Relaxed structures: P63/mmc Ti3SiC2(0001) on Fm-3m PbS(111)

7 cells of Ti3SiC2(0001) on 4 of PbS(111), with [1-540] along [01-1]; the film is strained by +3.6% and +3.6% in the plane and −2.7% along its normal. The learned potential PET-MAD placed the film on the substrate, for up to three pairs of terminations. DFT then relaxed up to 6 Å on each side of the interface, with the rest of the substrate held and the rest of the film rigid, and the same atoms of each slab alone.

The interface (28 C, 28 Pb, 28 S, 14 Si and 42 Ti atoms), relaxed in r2SCAN+rVV10:
140
Lattice="4.2033 7.2804 0 -8.4066 0 0 0 0 53.76" pbc="T T F"
Pb -2.098 6.238 6.706
Pb 2.106 6.238 6.706
S -4.202 5.035 8.018
S 0.001 5.035 8.018
S -6.309 1.086 8.225
S -2.106 1.086 8.225
Pb -4.207 0.047 9.858
Pb -0.003 0.047 9.858
Pb -6.3 3.638 9.864
Pb -2.097 3.638 9.864
S -4.202 2.513 11.531
S 0.001 2.513 11.531
S -2.103 5.988 11.627
S 2.101 5.988 11.627
Pb -6.305 1.213 13.31
Pb -2.102 1.213 13.31
Pb -4.203 4.854 13.31
Pb 0 4.854 13.31
S -4.203 0 15.026
S 0 0 15.026
S -2.102 3.64 15.026
S 2.102 3.64 15.026
Pb -4.203 2.427 16.742
Pb 0 2.427 16.742
Pb -2.102 6.067 16.742
Pb 2.102 6.067 16.742
S -6.305 1.213 18.458
S -2.102 1.213 18.458
S -4.203 4.854 18.458
S 0 4.854 18.458
Pb -4.203 0 20.174
Pb 0 0 20.174
Pb -2.102 3.64 20.174
Pb 2.102 3.64 20.174
S -4.203 2.427 21.89
S 0 2.427 21.89
S -2.102 6.067 21.89
S 2.102 6.067 21.89
Pb -6.305 1.213 23.606
Pb -2.102 1.213 23.606
Pb -4.203 4.854 23.606
Pb 0 4.854 23.606
S -6.246 3.688 25.248
S 0.012 7.21 25.311
S -2.202 3.709 25.401
S -4.218 7.199 25.394
Pb -4.191 2.376 26.809
Pb 2.188 5.953 26.899
Pb -2.322 5.964 27.022
Pb -1.841 2.104 29.149
Pb 1.155 3.306 29.171
Pb -4.233 4.411 29.291
S -7.804 0.221 30.003
S -4.79 1.299 29.99
S -1.194 5.248 29.995
S 1.808 6.398 30.043
Ti 0.02 6.762 31.637
Ti -1.152 0.475 31.688
Ti -6.601 1.525 31.68
Ti -3.657 2.561 31.708
Ti -0.642 3.662 31.72
Ti 2.374 4.726 31.718
Ti -2.945 5.756 31.678
C -5.398 2.954 32.747
C -3.007 0.874 32.752
C 0.001 1.906 32.755
C -2.401 3.987 32.751
C 0.596 5.024 32.762
C -4.798 6.067 32.757
C -1.804 7.115 32.761
Ti -7.802 0.178 34.032
Ti -4.807 1.207 34.028
Ti -1.799 2.242 34.014
Ti 1.201 3.289 34.018
Ti -4.195 4.345 34.018
Ti -1.196 5.385 34.032
Ti 1.79 6.426 34.034
C -1.202 0.526 35.285
C -6.602 1.566 35.286
C -3.602 2.605 35.291
C -0.601 3.643 35.288
C 2.403 4.683 35.29
C -3.001 5.721 35.288
C 0.002 6.764 35.284
Ti -2.998 0.875 36.358
Ti 0.005 1.915 36.358
Ti -5.4 2.955 36.358
Ti -2.397 3.995 36.358
Ti 0.605 5.035 36.358
Ti -4.799 6.075 36.358
Ti -1.797 7.115 36.358
Si -7.8 0.182 38.327
Si -4.798 1.222 38.327
Si -1.796 2.262 38.327
Si 1.207 3.302 38.327
Si -4.197 4.342 38.327
Si -1.195 5.382 38.327
Si 1.807 6.423 38.327
Ti -2.994 0.877 40.295
Ti 0.008 1.918 40.295
Ti -5.396 2.958 40.295
Ti -2.394 3.998 40.295
Ti 0.608 5.038 40.295
Ti -4.796 6.078 40.295
Ti -1.793 7.118 40.295
C -1.193 0.53 41.366
C -6.597 1.57 41.366
C -3.595 2.61 41.366
C -0.593 3.65 41.366
C 2.41 4.691 41.366
C -2.994 5.731 41.366
C 0.008 6.771 41.366
Ti -7.8 0.184 42.629
Ti -4.798 1.224 42.629
Ti -1.795 2.264 42.629
Ti 1.207 3.304 42.629
Ti -4.197 4.344 42.629
Ti -1.195 5.384 42.629
Ti 1.807 6.424 42.629
C -2.995 0.877 43.885
C 0.008 1.917 43.885
C -5.397 2.957 43.885
C -2.394 3.997 43.885
C 0.608 5.037 43.885
C -4.796 6.077 43.885
C -1.794 7.117 43.885
Ti -1.193 0.531 44.96
Ti -6.598 1.571 44.96
Ti -3.595 2.611 44.96
Ti -0.593 3.651 44.96
Ti 2.409 4.691 44.96
Ti -2.995 5.731 44.96
Ti 0.008 6.771 44.96
Si -7.799 0.185 47.052
Si -4.797 1.225 47.052
Si -1.794 2.265 47.052
Si 1.208 3.305 47.052
Si -4.196 4.345 47.052
Si -1.194 5.385 47.052
Si 1.809 6.425 47.052

The strained slab of P63/mmc Ti3SiC2(0001) alone (28 C, 14 Si and 42 Ti atoms), relaxed in r2SCAN+rVV10:
84
Lattice="4.2033 7.2804 0 -8.4066 0 0 0 0 28.8" pbc="T T F"
Ti -1.199 0.498 6.715
Ti -6.603 1.538 6.715
Ti -3.601 2.578 6.715
Ti -0.598 3.618 6.715
Ti 2.404 4.658 6.715
Ti -3 5.698 6.715
Ti 0.002 6.738 6.715
C -2.998 0.85 7.677
C 0.004 1.89 7.677
C -5.4 2.93 7.677
C -2.398 3.97 7.677
C 0.605 5.01 7.677
C -4.8 6.05 7.677
C -1.797 7.09 7.677
Ti -7.802 0.155 9.01
Ti -4.8 1.196 9.01
Ti -1.797 2.236 9.01
Ti 1.205 3.276 9.01
Ti -4.199 4.316 9.01
Ti -1.197 5.356 9.01
Ti 1.806 6.396 9.01
C -1.198 0.503 10.255
C -6.602 1.542 10.255
C -3.6 2.583 10.255
C -0.598 3.623 10.255
C 2.405 4.663 10.255
C -2.999 5.703 10.255
C 0.003 6.743 10.255
Ti -3 0.854 11.322
Ti 0.002 1.893 11.322
Ti -5.402 2.934 11.322
Ti -2.4 3.974 11.322
Ti 0.603 5.014 11.322
Ti -4.801 6.054 11.322
Ti -1.799 7.094 11.322
Si -7.803 0.161 13.291
Si -4.8 1.201 13.291
Si -1.798 2.241 13.291
Si 1.205 3.281 13.291
Si -4.2 4.321 13.291
Si -1.197 5.361 13.291
Si 1.805 6.401 13.291
Ti -2.997 0.856 15.259
Ti 0.006 1.896 15.259
Ti -5.399 2.936 15.259
Ti -2.396 3.976 15.259
Ti 0.606 5.016 15.259
Ti -4.798 6.057 15.259
Ti -1.796 7.097 15.259
C -1.195 0.509 16.33
C -6.6 1.549 16.33
C -3.597 2.589 16.33
C -0.595 3.629 16.33
C 2.407 4.669 16.33
C -2.997 5.709 16.33
C 0.006 6.749 16.33
Ti -7.803 0.163 17.593
Ti -4.8 1.203 17.593
Ti -1.798 2.243 17.593
Ti 1.205 3.283 17.593
Ti -4.2 4.323 17.593
Ti -1.197 5.363 17.593
Ti 1.805 6.403 17.593
C -2.997 0.856 18.849
C 0.005 1.896 18.849
C -5.399 2.936 18.849
C -2.396 3.976 18.849
C 0.606 5.016 18.849
C -4.798 6.056 18.849
C -1.796 7.096 18.849
Ti -1.196 0.51 19.924
Ti -6.6 1.55 19.924
Ti -3.598 2.59 19.924
Ti -0.595 3.63 19.924
Ti 2.407 4.67 19.924
Ti -2.997 5.71 19.924
Ti 0.005 6.75 19.924
Si -7.801 0.164 22.016
Si -4.799 1.204 22.016
Si -1.797 2.244 22.016
Si 1.206 3.284 22.016
Si -4.199 4.324 22.016
Si -1.196 5.364 22.016
Si 1.806 6.404 22.016
